Relaxed surfaces of LuNiRu (Imma)

Miller indices refer to the conventional cell with roughly a = 5.0 Å, b = 5.1 Å, c = 7.5 Å. A slab's termination, or an adsorbate's site, needn't be the most stable one. Unless it was free, the lattice is the bulk crystal's, which may come from another functional.

A (011) slab (12 Lu, 12 Ni and 12 Ru atoms), relaxed in RPBE:
36
Lattice="5.2366 0 0 0.2624 8.9134 0 0 0 27.9929" pbc="T T F"
Ni 4.088 8.148 7.778
Lu 3.984 2.149 8.244
Lu 1.477 6.792 8.161
Ru 2.575 0.026 9.744
Ru 5.348 4.415 9.727
Ru 4.118 6.629 9.694
Ru 1.33 2.225 9.764
Ni 2.706 4.421 9.826
Ni 5.444 8.892 9.825
Lu 1.471 6.653 11.314
Lu 3.942 2.21 11.367
Ni 1.261 0.723 11.885
Ni 4.039 5.157 11.853
Lu 1.303 3.656 12.416
Lu 4.064 8.104 12.405
Ni 2.519 1.405 14.006
Ru 5.133 1.399 14.019
Ru 3.896 3.636 13.996
Ru 2.66 5.872 13.973
Ni 5.273 5.866 13.987
Ru 1.409 8.092 13.996
Lu 1.253 3.615 15.577
Lu 3.992 8.081 15.588
Ni 3.754 2.114 16.14
Ni 1.295 6.548 16.108
Lu 3.85 5.061 16.626
Lu 1.085 0.618 16.679
Ni 5.087 2.85 18.167
Ru 1.226 5.046 18.229
Ru 5.218 7.245 18.249
Ni 2.611 7.293 18.168
Ru 3.675 0.643 18.299
Ru 2.444 2.856 18.265
Lu 3.808 5.122 19.748
Lu 1.08 0.479 19.831
Ni 3.968 8.037 20.214

A (011) slab with H2O added as an adsorbate (2 H, 24 Lu, 24 Ni, 1 O and 24 Ru atoms), relaxed in RPBE with the first 42 atoms held:
75
Lattice="-4.9742 8.9134 0 -5.499 -8.9134 0 0 0 27.9929" pbc="T T F"
Ni -6.648 -0.765 6.528
Ni -1.411 -0.765 6.528
Lu -9.259 -2.122 6.911
Lu -4.022 -2.122 6.911
Lu -6.489 2.149 6.994
Lu -1.252 2.149 6.994
Ru -6.618 -2.285 8.444
Ru -6.356 6.629 8.444
Ru -4.169 -6.688 8.514
Ru -5.387 -4.499 8.477
Ru -7.899 0.026 8.494
Ru -2.662 0.026 8.494
Ru -3.906 2.225 8.514
Ru -5.125 4.415 8.477
Ni -2.793 -4.492 8.576
Ni -5.292 -0.022 8.575
Ni -0.055 -0.022 8.575
Ni -2.531 4.421 8.576
Lu -4.028 -2.26 10.064
Lu -6.531 2.21 10.117
Lu -1.294 2.21 10.117
Lu -3.765 6.653 10.064
Ni -6.696 -3.757 10.603
Ni -9.212 0.723 10.635
Ni -3.975 0.723 10.635
Ni -6.434 5.157 10.603
Lu -4.196 -5.257 11.166
Lu -6.672 -0.81 11.155
Lu -1.435 -0.81 11.155
Lu -3.934 3.656 11.166
Ru -6.839 -5.278 12.746
Ru -8.076 -3.041 12.723
Ni -5.462 -3.047 12.737
Ru -2.839 -3.041 12.723
Ru -9.326 -0.821 12.746
Ru -4.09 -0.821 12.746
Ru -6.577 3.636 12.746
Ni -5.2 5.866 12.737
Ru -5.603 -7.514 12.769
Ni -7.954 1.405 12.756
Ru -5.34 1.399 12.769
Ni -2.717 1.405 12.756
Lu -4.243 -5.295 14.324
Lu -6.742 -0.832 14.338
Lu -1.505 -0.834 14.339
Lu -3.981 3.616 14.328
Ni -4.202 -2.364 14.853
Ni -6.722 2.108 14.887
Ni -1.484 2.115 14.892
Ni -3.937 6.551 14.857
Lu -6.886 -3.854 15.376
Lu -9.386 0.619 15.425
Lu -4.151 0.624 15.432
Lu -6.617 5.057 15.391
Ni -5.644 -6.058 16.91
Ni -8.117 -1.611 16.914
Ni -2.88 -1.61 16.893
Ni -5.367 2.843 16.878
Ru -4.28 -3.862 16.975
Ru -5.519 -1.667 16.994
Ru -1.55 0.646 17.045
Ru -8.028 2.868 17.004
Ru -2.787 2.856 17.037
Ru -4.006 5.054 16.98
Ru -5.246 7.243 17.002
Ru -6.791 0.657 17.074
Lu -6.926 -3.789 18.5
Lu -4.104 0.366 18.587
Lu -9.38 0.497 18.575
Lu -6.727 5.172 18.555
Ni -6.764 -0.866 18.971
Ni -1.51 -0.867 18.964
H -4.953 3.476 19.568
H -6.296 2.738 19.687
O -5.821 3.525 20.058

A (011) slab with NH3 added as an adsorbate (3 H, 24 Lu, 1 N, 24 Ni and 24 Ru atoms), relaxed in RPBE with the first 42 atoms held:
76
Lattice="-4.9742 8.9134 0 -5.499 -8.9134 0 0 0 27.9929" pbc="T T F"
Ni -6.648 -0.765 6.528
Ni -1.411 -0.765 6.528
Lu -9.259 -2.122 6.911
Lu -4.022 -2.122 6.911
Lu -6.489 2.149 6.994
Lu -1.252 2.149 6.994
Ru -6.618 -2.285 8.444
Ru -6.356 6.629 8.444
Ru -4.169 -6.688 8.514
Ru -5.387 -4.499 8.477
Ru -7.899 0.026 8.494
Ru -2.662 0.026 8.494
Ru -3.906 2.225 8.514
Ru -5.125 4.415 8.477
Ni -2.793 -4.492 8.576
Ni -5.292 -0.022 8.575
Ni -0.055 -0.022 8.575
Ni -2.531 4.421 8.576
Lu -4.028 -2.26 10.064
Lu -6.531 2.21 10.117
Lu -1.294 2.21 10.117
Lu -3.765 6.653 10.064
Ni -6.696 -3.757 10.603
Ni -9.212 0.723 10.635
Ni -3.975 0.723 10.635
Ni -6.434 5.157 10.603
Lu -4.196 -5.257 11.166
Lu -6.672 -0.81 11.155
Lu -1.435 -0.81 11.155
Lu -3.934 3.656 11.166
Ru -6.839 -5.278 12.746
Ru -8.076 -3.041 12.723
Ni -5.462 -3.047 12.737
Ru -2.839 -3.041 12.723
Ru -9.326 -0.821 12.746
Ru -4.09 -0.821 12.746
Ru -6.577 3.636 12.746
Ni -5.2 5.866 12.737
Ru -5.603 -7.514 12.769
Ni -7.954 1.405 12.756
Ru -5.34 1.399 12.769
Ni -2.717 1.405 12.756
Lu -4.244 -5.298 14.327
Lu -6.744 -0.831 14.341
Lu -1.507 -0.831 14.34
Lu -3.982 3.617 14.325
Ni -4.202 -2.363 14.855
Ni -6.721 2.113 14.889
Ni -1.482 2.112 14.888
Ni -3.939 6.549 14.858
Lu -6.884 -3.852 15.379
Lu -9.389 0.619 15.429
Lu -4.155 0.618 15.428
Lu -6.621 5.06 15.374
Ni -5.642 -6.063 16.909
Ni -8.117 -1.621 16.913
Ni -2.88 -1.615 16.915
Ni -5.387 2.851 16.913
Ru -4.268 -3.86 16.976
Ru -5.509 -1.67 16.998
Ru -8.027 2.859 17.014
Ru -2.796 2.862 16.998
Ru -4.017 5.049 16.977
Ru -5.254 7.248 16.997
Ru -6.799 0.644 17.052
Ru -1.56 0.655 17.064
Lu -6.921 -3.839 18.529
Lu -6.666 5.142 18.494
Lu -9.383 0.448 18.581
Lu -4.159 0.458 18.581
Ni -6.769 -0.877 18.956
Ni -1.533 -0.855 18.974
H -6.92 -5.986 20.448
N -6.772 -5.003 20.721
H -5.847 -4.958 21.16
H -7.46 -4.79 21.448
